Relaxed surfaces of MnCdPd2 (P2/m)

Miller indices refer to the conventional cell with roughly a = 4.7 Å, b = 2.9 Å, c = 9.3 Å, beta = 102.0°. A slab's termination, or an adsorbate's site, needn't be the most stable one. Unless it was free, the lattice is the bulk crystal's, which may come from another functional.

A (001) slab with H added as an adsorbate (4 Cd, 1 H, 4 Mn and 8 Pd atoms, net moment 0.1 μB), relaxed in RPBE with the first 8 atoms held:
17
Lattice="5.6492 0 0 -2.4927 5.0695 0 0 0 21.4248" pbc="T T F"
Cd 4.115 0.955 5.816
Cd 0.045 3.49 5.816
Pd 1.304 0.947 6.232
Pd 2.882 3.481 6.232
Pd -0.487 2.062 8.334
Pd 1.091 4.597 8.334
Mn 2.347 2.056 8.411
Mn -1.724 4.591 8.411
Mn 4.876 0.481 10.536
Mn 0.806 3.016 10.501
Pd 2.054 0.478 10.596
Pd 3.635 3.015 10.595
Pd 0.284 1.627 12.766
Pd 1.822 4.097 12.765
Cd 3.126 1.571 13.109
Cd -1.016 4.15 13.101
H 0.908 2.953 13.82

A (001) slab (4 Cd, 4 Mn and 8 Pd atoms), relaxed in RPBE with the first 8 atoms held:
16
Lattice="5.6492 0 0 -2.4927 5.0695 0 0 0 21.4248" pbc="T T F"
Cd 4.115 0.955 5.816
Cd 0.045 3.49 5.816
Pd 1.304 0.947 6.232
Pd 2.882 3.481 6.232
Pd -0.487 2.062 8.334
Pd 1.091 4.597 8.334
Mn 2.347 2.056 8.411
Mn -1.724 4.591 8.411
Mn 4.869 0.486 10.514
Mn 0.798 3.021 10.513
Pd 2.054 0.48 10.598
Pd 3.632 3.015 10.598
Pd 0.252 1.603 12.692
Pd 1.829 4.136 12.692
Cd 3.091 1.593 13.13
Cd -0.981 4.129 13.13
